Relaxed surfaces of ScZr4N5 (I4/m)

Miller indices refer to the conventional cell with roughly a = 7.3 Å, c = 4.6 Å. A slab's termination, or an adsorbate's site, needn't be the most stable one. Unless it was free, the lattice is the bulk crystal's, which may come from another functional.

A (001) slab with N5ScZr2 beyond the crystal's formula (N50Sc10Zr38), relaxed in r2SCAN:
98
Lattice="7.2185 0 0 0 14.4369 0 0 0 24.1426" pbc="T T F"
N 0.702 2.17 7.482
N 3.599 3.625 7.498
N 6.511 5.077 7.468
N 2.169 6.48 7.465
N 5.064 7.947 7.478
N 0.733 9.379 7.499
N 1.975 13.792 7.542
Sc 7.103 14.387 7.545
N 5.058 0.917 7.576
Zr 2.857 1.335 7.578
Zr 5.776 2.907 7.615
Zr 1.452 4.359 7.614
Zr 4.357 5.789 7.627
Sc 7.211 7.225 7.566
Zr 2.867 8.639 7.621
Zr 5.761 10.173 7.593
N 3.589 10.636 7.56
Zr 1.575 11.638 7.6
N 6.697 12.16 7.593
N 2.891 1.454 9.696
N 5.765 10.138 9.748
N 7.189 14.432 9.746
Zr 5.013 0.663 9.758
Zr 0.718 2.14 9.787
N 5.752 2.897 9.756
Sc 3.609 3.609 9.782
N 1.459 4.299 9.769
Zr 6.494 5.093 9.798
N 4.312 5.751 9.79
Zr 2.148 6.469 9.794
N 0.005 7.239 9.777
Zr 5.065 7.946 9.784
N 2.903 8.678 9.784
Zr 0.737 9.381 9.782
Sc 3.653 10.885 9.778
N 1.482 11.532 9.752
Zr 6.439 12.314 9.765
Zr 2.205 13.685 9.778
N 4.329 12.987 9.915
Zr 2.86 1.438 11.984
N 6.529 12.295 12.049
Sc 0 0 12.071
N 5.078 0.703 12.055
N 0.69 2.142 12.094
Zr 5.752 2.864 12.071
N 3.609 3.605 12.066
Zr 1.451 4.349 12.063
N 6.511 5.064 12.076
Zr 4.354 5.771 12.059
N 2.145 6.517 12.071
Sc 0 7.218 12.071
N 5.073 7.92 12.071
Zr 2.864 8.666 12.084
N 0.707 9.372 12.067
Zr 5.768 10.088 12.08
N 3.61 10.832 12.076
Zr 1.466 11.573 12.071
N 2.14 13.734 12.087
Zr 4.359 12.999 12.158
N 2.89 1.45 14.228
Zr 5.07 7.968 14.348
Zr 0.725 9.344 14.345
N 0.029 0.004 14.397
Zr 5.013 0.752 14.364
Zr 0.78 2.123 14.377
N 5.737 2.904 14.391
Sc 3.566 3.552 14.365
N 1.454 4.299 14.395
Zr 6.481 5.055 14.361
N 4.316 5.759 14.359
Zr 2.154 6.49 14.359
N 7.213 7.198 14.365
N 2.906 8.686 14.352
N 5.759 10.138 14.374
Sc 3.61 10.828 14.361
N 1.467 11.54 14.387
Zr 6.501 12.297 14.355
N 4.327 12.983 14.447
Zr 2.205 13.774 14.384
N 0.522 2.277 16.55
Zr 5.643 2.798 16.542
Zr 1.458 4.264 16.55
Zr 4.351 5.798 16.521
Zr 2.862 8.647 16.515
Zr 5.766 10.078 16.529
Zr 1.442 11.53 16.528
Sc 0.115 0.05 16.597
N 5.244 0.645 16.601
N 3.63 3.801 16.583
N 6.485 5.058 16.644
Sc 0.008 7.212 16.576
N 3.619 10.812 16.645
Zr 4.361 13.102 16.565
N 2.16 13.52 16.567
N 2.154 6.49 16.665
N 5.05 7.957 16.678
N 0.707 9.36 16.675
N 6.517 12.267 16.661

A (001) slab with N5ScZr2 beyond the crystal's formula (N25Sc5Zr18), relaxed in r2SCAN:
48
Lattice="7.2185 0 0 0 7.2185 0 0 0 24.1426" pbc="T T F"
N 5.061 0.724 7.519
Sc 0.022 7.125 7.55
Zr 2.828 1.574 7.596
N 0.682 1.973 7.572
Zr 5.884 2.893 7.584
N 3.802 3.566 7.563
N 6.295 5.1 7.6
Zr 4.234 5.726 7.578
N 2.248 6.696 7.634
N 2.912 1.485 9.733
N 5.782 2.89 9.7
N 4.298 5.767 9.72
N 7.214 7.2 9.749
Zr 5.068 0.732 9.778
Zr 0.768 2.213 9.782
Sc 3.566 3.646 9.77
Zr 6.543 5.027 9.752
Zr 2.108 6.443 9.772
N 1.452 4.337 9.914
Zr 5.785 2.869 11.993
Sc 0 0 12.071
N 5.065 0.696 12.092
Zr 2.874 1.467 12.054
N 0.708 2.138 12.085
N 3.609 3.609 12.071
Zr 1.433 4.35 12.15
N 6.51 5.081 12.058
Zr 4.344 5.751 12.089
N 2.153 6.523 12.05
N 5.766 2.881 14.229
N 0.005 0.018 14.393
Zr 5.111 0.776 14.371
N 2.921 1.451 14.422
Zr 0.676 2.192 14.391
Sc 3.652 3.572 14.373
N 1.437 4.328 14.443
Zr 6.451 5.005 14.361
N 4.306 5.734 14.409
Zr 2.151 6.486 14.365
N 4.971 0.523 16.509
N 0.923 2.118 16.543
Zr 4.391 5.645 16.546
Sc 7.196 0.094 16.593
Zr 2.984 1.493 16.564
N 3.417 3.652 16.58
Zr 1.334 4.326 16.558
N 6.536 5.246 16.57
N 2.158 6.495 16.624

A (001) slab with N3ScZr4 beyond the crystal's formula (N48Sc10Zr40), relaxed in r2SCAN:
98
Lattice="7.2185 0 0 0 14.4369 0 0 0 24.1426" pbc="T T F"
N 0.734 2.164 7.429
N 6.515 12.277 7.446
Sc 7.126 0.052 7.54
N 5.053 0.715 7.453
N 3.616 3.621 7.502
N 6.505 5.074 7.478
N 2.171 6.501 7.486
N 5.053 7.915 7.475
N 0.719 9.366 7.465
N 3.598 10.817 7.475
Zr 2.909 1.548 7.591
Zr 5.804 2.869 7.622
Zr 1.42 4.344 7.62
Zr 4.356 5.771 7.617
Sc 0.005 7.225 7.565
Zr 2.888 8.662 7.616
Zr 5.758 10.089 7.619
Zr 1.4 11.458 7.582
Zr 4.42 12.959 7.585
N 7.213 0.002 9.79
Zr 5.058 0.721 9.78
N 2.909 1.474 9.78
Zr 0.734 2.14 9.769
N 5.753 2.903 9.795
Sc 3.607 3.603 9.804
N 1.468 4.314 9.787
Zr 6.499 5.06 9.797
N 4.321 5.754 9.778
Zr 2.152 6.49 9.801
N 7.214 7.216 9.779
Zr 5.062 7.946 9.8
N 2.907 8.683 9.78
Zr 0.739 9.383 9.788
N 5.756 10.123 9.785
Sc 3.602 10.845 9.787
N 1.457 11.539 9.778
Zr 6.489 12.297 9.767
N 4.318 12.974 9.785
Zr 2.154 13.713 9.804
Sc 0 0 12.071
N 5.065 0.709 12.081
Zr 2.862 1.448 12.065
N 0.704 2.154 12.078
Zr 5.774 2.858 12.084
N 3.612 3.614 12.081
Zr 1.45 4.352 12.072
N 6.52 5.075 12.07
Zr 4.361 5.767 12.074
N 2.147 6.513 12.07
Sc 0 7.218 12.071
N 5.072 7.924 12.073
Zr 2.858 8.67 12.069
N 0.699 9.362 12.072
Zr 5.769 10.085 12.07
N 3.606 10.823 12.061
Zr 1.444 11.579 12.058
N 6.514 12.283 12.065
Zr 4.356 12.989 12.078
N 2.154 13.728 12.061
Zr 5.065 0.724 14.338
Zr 2.156 6.491 14.342
Zr 5.066 7.947 14.341
Zr 0.719 9.377 14.345
Sc 3.611 10.834 14.338
N 1.465 11.534 14.348
N 2.9 1.463 14.357
Zr 0.73 2.14 14.375
N 5.762 2.898 14.365
Sc 3.617 3.592 14.356
N 1.462 4.314 14.358
Zr 6.48 5.054 14.354
N 4.311 5.754 14.362
N 0.004 7.221 14.364
N 2.897 8.683 14.364
N 5.751 10.122 14.355
Zr 6.485 12.297 14.374
N 4.31 12.963 14.363
Zr 2.161 13.716 14.363
N 0.005 14.435 14.353
Zr 1.461 4.348 16.524
Zr 4.33 5.775 16.527
Zr 2.863 8.666 16.526
Zr 5.799 10.093 16.522
Zr 1.414 11.568 16.52
Zr 2.799 1.478 16.557
Zr 5.819 2.978 16.561
Sc 7.214 7.212 16.577
N 3.603 10.816 16.64
Zr 4.309 12.889 16.552
Sc 0.093 14.385 16.602
N 0.704 2.16 16.696
N 3.621 3.62 16.667
N 6.5 5.071 16.678
N 2.165 6.522 16.668
N 5.047 7.936 16.656
N 0.713 9.363 16.665
N 6.484 12.273 16.714
N 2.166 13.722 16.69

A (001) slab with N3ScZr4 beyond the crystal's formula (N23Sc5Zr20), relaxed in r2SCAN:
48
Lattice="7.2185 0 0 0 7.2185 0 0 0 24.1426" pbc="T T F"
N 5.067 0.739 7.438
N 3.605 3.605 7.481
N 6.514 5.057 7.458
N 2.142 6.516 7.454
Sc 7.154 7.124 7.544
Zr 2.966 1.388 7.588
Zr 5.677 2.929 7.592
Zr 1.487 4.426 7.592
Zr 4.342 5.783 7.625
Zr 5.068 0.741 9.773
N 2.901 1.458 9.786
Zr 0.724 2.155 9.816
N 5.739 2.911 9.782
Sc 3.596 3.603 9.795
N 1.465 4.323 9.788
Zr 6.503 5.049 9.79
N 4.313 5.757 9.798
Zr 2.135 6.5 9.777
N 7.212 7.212 9.791
Sc 0 0 12.071
N 5.065 0.701 12.078
Zr 2.863 1.446 12.062
N 0.712 2.15 12.059
Zr 5.77 2.861 12.065
N 3.609 3.609 12.071
Zr 1.449 4.357 12.078
N 6.507 5.068 12.084
Zr 4.355 5.772 12.081
N 2.154 6.518 12.065
N 2.906 1.461 14.345
Sc 3.623 3.615 14.347
Zr 6.495 5.064 14.327
N 0.007 0.006 14.351
Zr 5.083 0.718 14.365
Zr 0.716 2.169 14.353
N 5.753 2.896 14.355
N 1.479 4.308 14.36
N 4.317 5.76 14.356
Zr 2.15 6.477 14.37
Zr 2.877 1.436 16.518
Sc 0.064 0.094 16.599
Zr 5.732 2.792 16.551
Zr 1.542 4.289 16.55
Zr 4.252 5.83 16.555
N 5.077 0.703 16.688
N 0.704 2.162 16.685
N 3.613 3.613 16.662
N 2.151 6.479 16.705

A (001) slab with H added as an adsorbate (HN20Sc4Zr16), relaxed in RPBE with the first 20 atoms held:
41
Lattice="7.2737 0 0 0 7.2737 0 0 0 21.9093" pbc="T T F"
N 5.086 0.725 6.233
N 0.725 2.188 6.233
N 3.637 3.637 6.207
N 6.548 5.086 6.233
N 2.188 6.548 6.233
Sc 0 0 6.348
Zr 2.891 1.456 6.377
Zr 5.817 2.891 6.377
Zr 1.456 4.383 6.377
Zr 4.383 5.817 6.377
N 0 0 8.5
N 2.921 1.477 8.473
N 5.797 2.921 8.473
N 1.477 4.353 8.473
N 4.353 5.797 8.473
Zr 5.106 0.727 8.623
Zr 0.727 2.168 8.623
Sc 3.637 3.637 8.593
Zr 6.547 5.106 8.623
Zr 2.168 6.547 8.623
Zr 2.897 1.437 10.799
Zr 5.8 2.913 10.791
Zr 1.486 4.395 10.797
Zr 4.344 5.815 10.799
Sc 0.03 7.258 10.837
N 5.116 0.716 10.932
N 0.713 2.164 10.934
N 3.637 3.636 10.903
N 6.559 5.115 10.935
N 2.165 6.559 10.92
Zr 5.09 0.745 13.036
Zr 0.744 2.179 13.037
Zr 6.531 5.097 13.038
N 7.254 0.003 13.148
N 2.911 1.467 13.127
Sc 3.633 3.636 13.074
N 1.448 4.351 13.134
N 4.369 5.825 13.129
N 5.822 2.914 13.161
Zr 2.185 6.526 13.266
H 2.174 6.562 15.221

A (001) slab with H added as an adsorbate (HN20Sc4Zr16), relaxed in RPBE with the first 20 atoms held:
41
Lattice="7.2737 0 0 0 7.2737 0 0 0 21.9093" pbc="T T F"
N 5.086 0.725 6.233
N 0.725 2.188 6.233
N 3.637 3.637 6.207
N 6.548 5.086 6.233
N 2.188 6.548 6.233
Sc 0 0 6.348
Zr 2.891 1.456 6.377
Zr 5.817 2.891 6.377
Zr 1.456 4.383 6.377
Zr 4.383 5.817 6.377
N 0 0 8.5
N 2.921 1.477 8.473
N 5.797 2.921 8.473
N 1.477 4.353 8.473
N 4.353 5.797 8.473
Zr 5.106 0.727 8.623
Zr 0.727 2.168 8.623
Sc 3.637 3.637 8.593
Zr 6.547 5.106 8.623
Zr 2.168 6.547 8.623
Zr 2.898 1.476 10.797
Zr 5.833 2.899 10.79
Zr 1.473 4.368 10.805
Zr 4.34 5.816 10.792
Sc 0.017 7.269 10.832
N 5.11 0.718 10.912
N 3.647 3.646 10.9
N 6.552 5.104 10.927
N 0.718 2.166 10.979
N 2.164 6.556 10.98
Zr 5.097 0.746 13.014
N 3 1.514 13.018
Zr 6.537 5.084 13.03
N 7.187 7.223 13.036
Sc 3.634 3.652 13.064
Zr 0.783 2.111 13.163
N 5.837 2.902 13.173
N 1.446 4.366 13.187
N 4.356 5.836 13.17
Zr 2.15 6.602 13.165
H 1.477 0.712 14.754

A (001) slab with N added as an adsorbate (N21Sc4Zr16), relaxed in RPBE with the first 20 atoms held:
41
Lattice="7.2737 0 0 0 7.2737 0 0 0 21.9093" pbc="T T F"
N 5.086 0.725 6.233
N 0.725 2.188 6.233
N 3.637 3.637 6.207
N 6.548 5.086 6.233
N 2.188 6.548 6.233
Sc 0 0 6.348
Zr 2.891 1.456 6.377
Zr 5.817 2.891 6.377
Zr 1.456 4.383 6.377
Zr 4.383 5.817 6.377
N 0 0 8.5
N 2.921 1.477 8.473
N 5.797 2.921 8.473
N 1.477 4.353 8.473
N 4.353 5.797 8.473
Zr 5.106 0.727 8.623
Zr 0.727 2.168 8.623
Sc 3.637 3.637 8.593
Zr 6.547 5.106 8.623
Zr 2.168 6.547 8.623
Zr 2.909 1.463 10.792
Zr 5.81 2.908 10.792
Zr 1.464 4.365 10.791
Zr 4.366 5.809 10.791
Sc 7.273 7.272 10.808
N 3.636 3.637 10.906
N 5.088 0.722 10.953
N 0.723 2.185 10.953
N 6.552 5.086 10.953
N 2.186 6.551 10.953
N 0.003 0.001 12.827
Zr 5.114 0.73 13.114
Zr 0.731 2.165 13.108
Sc 3.637 3.639 13.068
Zr 6.543 5.113 13.113
Zr 2.167 6.541 13.107
N 2.942 1.447 13.168
N 5.827 2.941 13.164
N 1.448 4.336 13.165
N 4.337 5.825 13.162
N 7.254 7.269 14.24

A (001) slab with N added as an adsorbate (N21Sc4Zr16), relaxed in RPBE with the first 20 atoms held:
41
Lattice="7.2737 0 0 0 7.2737 0 0 0 21.9093" pbc="T T F"
N 5.086 0.725 6.233
N 0.725 2.188 6.233
N 3.637 3.637 6.207
N 6.548 5.086 6.233
N 2.188 6.548 6.233
Sc 0 0 6.348
Zr 2.891 1.456 6.377
Zr 5.817 2.891 6.377
Zr 1.456 4.383 6.377
Zr 4.383 5.817 6.377
N 0 0 8.5
N 2.921 1.477 8.473
N 5.797 2.921 8.473
N 1.477 4.353 8.473
N 4.353 5.797 8.473
Zr 5.106 0.727 8.623
Zr 0.727 2.168 8.623
Sc 3.637 3.637 8.593
Zr 6.547 5.106 8.623
Zr 2.168 6.547 8.623
Sc 0.014 0.006 10.823
Zr 2.869 1.461 10.806
Zr 5.818 2.9 10.789
Zr 1.472 4.374 10.79
Zr 4.353 5.812 10.793
N 5.12 0.715 10.926
N 0.709 2.177 10.948
N 3.64 3.643 10.914
N 6.557 5.112 10.921
N 2.164 6.547 10.944
Zr 5.161 0.72 13.027
N 2.995 1.512 13.05
Zr 6.546 5.081 13.022
Zr 0.761 2.167 13.148
Sc 3.658 3.702 13.078
Zr 2.153 6.59 13.14
N 7.22 7.238 13.126
N 5.845 2.909 13.179
N 1.462 4.378 13.168
N 4.37 5.834 13.159
N 2.342 1.179 14.317

A (001) slab with N added as an adsorbate (N21Sc4Zr16), relaxed in RPBE with the first 20 atoms held:
41
Lattice="7.2737 0 0 0 7.2737 0 0 0 21.9093" pbc="T T F"
N 5.086 0.725 6.233
N 0.725 2.188 6.233
N 3.637 3.637 6.207
N 6.548 5.086 6.233
N 2.188 6.548 6.233
Sc 0 0 6.348
Zr 2.891 1.456 6.377
Zr 5.817 2.891 6.377
Zr 1.456 4.383 6.377
Zr 4.383 5.817 6.377
N 0 0 8.5
N 2.921 1.477 8.473
N 5.797 2.921 8.473
N 1.477 4.353 8.473
N 4.353 5.797 8.473
Zr 5.106 0.727 8.623
Zr 0.727 2.168 8.623
Sc 3.637 3.637 8.593
Zr 6.547 5.106 8.623
Zr 2.168 6.547 8.623
Zr 2.922 1.428 10.811
Zr 5.802 2.893 10.789
Zr 1.485 4.377 10.789
Zr 4.365 5.814 10.785
Sc 7.271 7.272 10.827
N 5.12 0.717 10.94
N 0.709 2.165 10.944
N 3.638 3.635 10.901
N 6.565 5.11 10.926
N 2.153 6.545 10.948
N 2.874 1.525 13.025
Zr 0.663 2.21 13.044
Zr 6.545 5.112 13.025
Zr 5.055 0.706 13.145
Sc 3.664 3.681 13.068
N 4.389 5.766 13.108
Zr 2.222 6.555 13.144
N 7.261 0.017 13.196
N 5.817 2.916 13.168
N 1.451 4.373 13.177
N 3.181 0.919 14.312

A (310) slab with H added as an adsorbate (HN40Sc8Zr32), relaxed in RPBE with the first 40 atoms held:
81
Lattice="9.2124 0 0 2.3031 11.5007 0 0 0 21.9388" pbc="T T F"
N 0 0.004 6.225
N 4.606 0.004 6.225
N 4.606 4.595 6.25
N 9.212 4.595 6.25
N 2.303 6.892 6.214
N 6.909 6.892 6.214
N 4.606 9.207 6.247
N 9.212 9.207 6.247
N 2.303 2.306 6.277
Sc 4.606 2.305 6.348
N 6.909 2.306 6.277
Sc 9.212 2.305 6.348
Zr 2.303 0.007 6.387
Zr 6.909 0.007 6.387
Zr 2.303 4.593 6.399
Zr 6.909 4.593 6.399
Zr 4.606 6.906 6.394
Zr 9.212 6.906 6.394
Zr 2.303 9.192 6.396
Zr 6.909 9.192 6.396
N 4.606 2.296 8.489
N 9.212 2.296 8.489
N 2.303 4.596 8.54
N 6.909 4.596 8.54
N 4.606 6.926 8.491
N 9.212 6.926 8.491
N 2.303 9.211 8.494
N 6.909 9.211 8.494
N 4.606 11.473 8.503
N 9.212 11.473 8.503
Zr 4.606 0.017 8.59
Zr 9.212 0.017 8.59
Zr 2.303 2.297 8.63
Zr 6.909 2.297 8.63
Zr 4.606 4.578 8.625
Zr 9.212 4.578 8.625
Zr 2.303 6.903 8.631
Zr 6.909 6.903 8.631
Sc 4.606 9.209 8.638
Sc 9.212 9.209 8.638
Zr 6.91 -0.001 10.805
Zr 4.602 2.267 10.834
Zr 9.215 2.27 10.836
Sc 2.307 4.597 10.8
Sc 6.905 4.596 10.8
Zr 4.607 6.932 10.806
Zr 9.213 6.903 10.799
Zr 2.341 9.224 10.815
Zr 6.872 9.222 10.815
Zr 4.605 11.473 10.821
N 2.304 2.318 10.944
N 6.909 2.323 10.939
N 4.606 4.594 10.947
N 9.214 4.59 10.94
N 4.606 9.201 10.902
N 9.213 9.202 10.907
N 0.002 -0.001 10.956
N 2.306 6.879 10.955
N 6.907 6.879 10.955
N 6.908 11.499 10.956
Zr 2.302 2.292 13.048
Zr 6.911 2.291 13.047
Zr 4.607 4.596 13.037
Zr 9.213 4.602 13.038
Zr 2.302 6.893 13.049
Zr 6.911 6.892 13.048
Zr 9.212 9.209 13.033
N 2.302 0.005 13.133
Sc 4.609 0 13.1
Sc 9.21 -0.001 13.099
N 2.292 9.201 13.149
N 6.921 9.201 13.149
N 4.605 2.292 13.206
N 9.213 2.295 13.207
N 2.307 4.596 13.18
N 6.907 4.593 13.18
N 4.608 6.898 13.167
N 9.213 6.912 13.211
N 9.213 11.488 13.156
Zr 4.606 9.218 13.291
H 4.608 9.187 15.251

A (310) slab with H added as an adsorbate (HN40Sc8Zr32), relaxed in RPBE with the first 40 atoms held:
81
Lattice="9.2124 0 0 2.3031 11.5007 0 0 0 21.9388" pbc="T T F"
N 0 0.004 6.225
N 4.606 0.004 6.225
N 4.606 4.595 6.25
N 9.212 4.595 6.25
N 2.303 6.892 6.214
N 6.909 6.892 6.214
N 4.606 9.207 6.247
N 9.212 9.207 6.247
N 2.303 2.306 6.277
Sc 4.606 2.305 6.348
N 6.909 2.306 6.277
Sc 9.212 2.305 6.348
Zr 2.303 0.007 6.387
Zr 6.909 0.007 6.387
Zr 2.303 4.593 6.399
Zr 6.909 4.593 6.399
Zr 4.606 6.906 6.394
Zr 9.212 6.906 6.394
Zr 2.303 9.192 6.396
Zr 6.909 9.192 6.396
N 4.606 2.296 8.489
N 9.212 2.296 8.489
N 2.303 4.596 8.54
N 6.909 4.596 8.54
N 4.606 6.926 8.491
N 9.212 6.926 8.491
N 2.303 9.211 8.494
N 6.909 9.211 8.494
N 4.606 11.473 8.503
N 9.212 11.473 8.503
Zr 4.606 0.017 8.59
Zr 9.212 0.017 8.59
Zr 2.303 2.297 8.63
Zr 6.909 2.297 8.63
Zr 4.606 4.578 8.625
Zr 9.212 4.578 8.625
Zr 2.303 6.903 8.631
Zr 6.909 6.903 8.631
Sc 4.606 9.209 8.638
Sc 9.212 9.209 8.638
Zr 6.912 0.014 10.803
Zr 4.615 2.274 10.833
Zr 9.217 2.3 10.845
Sc 2.298 4.595 10.818
Sc 6.937 4.597 10.812
Zr 4.576 6.895 10.804
Zr 9.215 6.894 10.797
Zr 2.296 9.201 10.822
Zr 6.898 9.226 10.809
Zr 4.599 11.495 10.803
N 2.31 2.316 10.928
N 6.92 2.336 10.949
N 4.618 4.585 10.929
N 6.898 6.88 10.945
N 4.594 9.193 10.906
N 9.203 9.203 10.899
N 4.604 0.003 10.951
N 9.21 0.005 10.954
N 9.218 4.595 10.993
N 2.293 6.878 11
Zr 2.313 2.287 13.037
N 2.38 4.522 13.041
Zr 4.603 4.592 13.029
Zr 6.897 6.898 13.034
Zr 4.58 9.202 13.048
Zr 9.201 9.224 13.032
Sc 0 0.002 13.086
Sc 4.603 0 13.086
Zr 6.93 2.305 13.059
N 9.129 6.987 13.053
N 6.909 0.008 13.155
N 4.62 2.294 13.203
N 9.228 2.308 13.219
N 6.925 4.611 13.2
Zr 9.27 4.649 13.169
Zr 2.245 6.837 13.176
N 4.582 6.892 13.219
N 2.28 9.194 13.195
N 6.889 9.205 13.181
N 4.6 11.475 13.155
H 10.364 5.76 14.772

A (310) slab with N added as an adsorbate (N41Sc8Zr32), relaxed in RPBE with the first 40 atoms held:
81
Lattice="9.2124 0 0 2.3031 11.5007 0 0 0 21.9388" pbc="T T F"
N 0 0.004 6.225
N 4.606 0.004 6.225
N 4.606 4.595 6.25
N 9.212 4.595 6.25
N 2.303 6.892 6.214
N 6.909 6.892 6.214
N 4.606 9.207 6.247
N 9.212 9.207 6.247
N 2.303 2.306 6.277
Sc 4.606 2.305 6.348
N 6.909 2.306 6.277
Sc 9.212 2.305 6.348
Zr 2.303 0.007 6.387
Zr 6.909 0.007 6.387
Zr 2.303 4.593 6.399
Zr 6.909 4.593 6.399
Zr 4.606 6.906 6.394
Zr 9.212 6.906 6.394
Zr 2.303 9.192 6.396
Zr 6.909 9.192 6.396
N 4.606 2.296 8.489
N 9.212 2.296 8.489
N 2.303 4.596 8.54
N 6.909 4.596 8.54
N 4.606 6.926 8.491
N 9.212 6.926 8.491
N 2.303 9.211 8.494
N 6.909 9.211 8.494
N 4.606 11.473 8.503
N 9.212 11.473 8.503
Zr 4.606 0.017 8.59
Zr 9.212 0.017 8.59
Zr 2.303 2.297 8.63
Zr 6.909 2.297 8.63
Zr 4.606 4.578 8.625
Zr 9.212 4.578 8.625
Zr 2.303 6.903 8.631
Zr 6.909 6.903 8.631
Sc 4.606 9.209 8.638
Sc 9.212 9.209 8.638
Zr 6.897 0.002 10.799
Zr 4.592 2.261 10.832
Zr 9.224 2.289 10.836
Sc 2.319 4.644 10.833
Sc 6.921 4.597 10.798
Zr 4.572 6.929 10.832
Zr 9.273 6.906 10.819
Zr 2.336 9.196 10.84
Zr 6.854 9.203 10.819
Zr 4.591 11.459 10.836
N 9.2 0.016 10.938
N 6.908 2.322 10.941
N 4.615 4.578 10.945
N 6.93 6.872 10.942
N 9.19 9.204 10.907
N 2.302 2.318 10.954
N 9.236 4.601 10.965
N 2.31 6.886 10.99
N 4.599 9.195 10.953
N 6.891 11.486 10.963
Zr 6.91 2.292 13.043
Zr 4.627 4.574 13.037
N 4.75 6.767 12.991
Zr 6.93 6.871 13.034
Zr 9.199 9.233 13.039
N 2.138 9.333 12.979
N 6.88 0 13.149
Sc 9.186 0.023 13.077
Zr 2.304 2.288 13.062
Zr 9.244 4.602 13.063
Sc 6.878 11.488 13.103
N 2.276 0 13.18
N 4.602 2.274 13.197
N 9.215 2.312 13.201
N 2.337 4.593 13.23
N 6.938 4.588 13.183
N 9.24 6.933 13.22
N 6.893 9.167 13.192
Zr 2.407 6.997 13.417
Zr 4.504 9.123 13.407
N 3.464 8.072 14.773

A (310) slab with N added as an adsorbate (N41Sc8Zr32), relaxed in RPBE with the first 40 atoms held:
81
Lattice="9.2124 0 0 2.3031 11.5007 0 0 0 21.9388" pbc="T T F"
N 0 0.004 6.225
N 4.606 0.004 6.225
N 4.606 4.595 6.25
N 9.212 4.595 6.25
N 2.303 6.892 6.214
N 6.909 6.892 6.214
N 4.606 9.207 6.247
N 9.212 9.207 6.247
N 2.303 2.306 6.277
Sc 4.606 2.305 6.348
N 6.909 2.306 6.277
Sc 9.212 2.305 6.348
Zr 2.303 0.007 6.387
Zr 6.909 0.007 6.387
Zr 2.303 4.593 6.399
Zr 6.909 4.593 6.399
Zr 4.606 6.906 6.394
Zr 9.212 6.906 6.394
Zr 2.303 9.192 6.396
Zr 6.909 9.192 6.396
N 4.606 2.296 8.489
N 9.212 2.296 8.489
N 2.303 4.596 8.54
N 6.909 4.596 8.54
N 4.606 6.926 8.491
N 9.212 6.926 8.491
N 2.303 9.211 8.494
N 6.909 9.211 8.494
N 4.606 11.473 8.503
N 9.212 11.473 8.503
Zr 4.606 0.017 8.59
Zr 9.212 0.017 8.59
Zr 2.303 2.297 8.63
Zr 6.909 2.297 8.63
Zr 4.606 4.578 8.625
Zr 9.212 4.578 8.625
Zr 2.303 6.903 8.631
Zr 6.909 6.903 8.631
Sc 4.606 9.209 8.638
Sc 9.212 9.209 8.638
Zr 4.605 2.27 10.829
Zr 9.212 2.277 10.835
Sc 2.307 4.614 10.805
Sc 6.919 4.591 10.792
Zr 4.597 6.903 10.796
Zr 9.238 6.904 10.806
Zr 2.322 9.194 10.825
Zr 6.898 9.215 10.802
Zr 4.596 11.487 10.811
Zr 9.211 11.499 10.809
N 2.303 2.324 10.938
N 6.91 2.324 10.932
N 4.614 4.587 10.939
N 9.221 4.592 10.946
N 6.913 6.868 10.941
N 4.61 9.197 10.928
N 9.209 9.203 10.91
N 6.898 11.499 10.946
N 9.206 0.006 10.957
N 2.307 6.869 10.964
Zr 2.313 2.301 13.046
Zr 6.898 2.295 13.041
Zr 4.619 4.586 13.03
Zr 9.219 4.595 13.044
Zr 6.91 6.865 13.031
Zr 9.122 9.23 13.04
Sc 4.586 0.018 13.086
Sc 9.204 0.064 13.091
N 4.663 6.843 13.123
N 2.237 9.271 13.092
N 4.597 2.285 13.216
N 9.215 2.307 13.215
N 2.313 4.606 13.2
N 6.92 4.592 13.184
Zr 2.341 6.915 13.159
N 9.22 6.922 13.199
Zr 4.592 9.19 13.154
N 6.886 9.192 13.207
N 4.592 11.496 13.153
N 9.193 11.493 13.161
N 2.794 8.719 14.326

A (310) slab with N added as an adsorbate (N41Sc8Zr32), relaxed in RPBE with the first 40 atoms held:
81
Lattice="9.2124 0 0 2.3031 11.5007 0 0 0 21.9388" pbc="T T F"
N 0 0.004 6.225
N 4.606 0.004 6.225
N 4.606 4.595 6.25
N 9.212 4.595 6.25
N 2.303 6.892 6.214
N 6.909 6.892 6.214
N 4.606 9.207 6.247
N 9.212 9.207 6.247
N 2.303 2.306 6.277
Sc 4.606 2.305 6.348
N 6.909 2.306 6.277
Sc 9.212 2.305 6.348
Zr 2.303 0.007 6.387
Zr 6.909 0.007 6.387
Zr 2.303 4.593 6.399
Zr 6.909 4.593 6.399
Zr 4.606 6.906 6.394
Zr 9.212 6.906 6.394
Zr 2.303 9.192 6.396
Zr 6.909 9.192 6.396
N 4.606 2.296 8.489
N 9.212 2.296 8.489
N 2.303 4.596 8.54
N 6.909 4.596 8.54
N 4.606 6.926 8.491
N 9.212 6.926 8.491
N 2.303 9.211 8.494
N 6.909 9.211 8.494
N 4.606 11.473 8.503
N 9.212 11.473 8.503
Zr 4.606 0.017 8.59
Zr 9.212 0.017 8.59
Zr 2.303 2.297 8.63
Zr 6.909 2.297 8.63
Zr 4.606 4.578 8.625
Zr 9.212 4.578 8.625
Zr 2.303 6.903 8.631
Zr 6.909 6.903 8.631
Sc 4.606 9.209 8.638
Sc 9.212 9.209 8.638
Zr 2.301 0.009 10.802
Zr 6.91 0.007 10.803
Zr 4.601 2.289 10.843
Zr 9.215 2.292 10.843
Sc 2.299 4.611 10.799
Sc 6.912 4.594 10.808
Zr 4.599 6.89 10.798
Zr 9.221 6.892 10.795
Zr 2.304 9.209 10.813
Zr 6.909 9.222 10.811
N 6.909 2.33 10.948
N 4.604 9.196 10.904
N 9.214 9.199 10.904
N 0.002 0.01 10.953
N 4.604 0.01 10.953
N 2.303 2.304 10.957
N 4.626 4.589 10.96
N 9.194 4.591 10.958
N 2.304 6.901 10.965
N 6.908 6.877 10.951
N 2.306 4.577 12.846
Zr 6.909 6.898 13.043
Zr 4.6 9.212 13.039
Zr 9.216 9.213 13.04
Sc 9.208 0.001 13.087
Zr 2.302 2.275 13.1
Zr 6.911 2.296 13.057
Zr 4.595 4.614 13.111
Zr 9.234 4.616 13.125
Zr 2.299 6.856 13.142
Sc 6.915 11.499 13.087
N 2.301 0.005 13.165
N 4.605 2.297 13.211
N 9.213 2.296 13.208
N 6.91 4.6 13.201
N 4.615 6.918 13.201
N 9.201 6.919 13.197
N 2.303 9.191 13.186
N 6.909 9.205 13.182
N 9.214 11.497 13.163
N 2.262 4.756 14.258
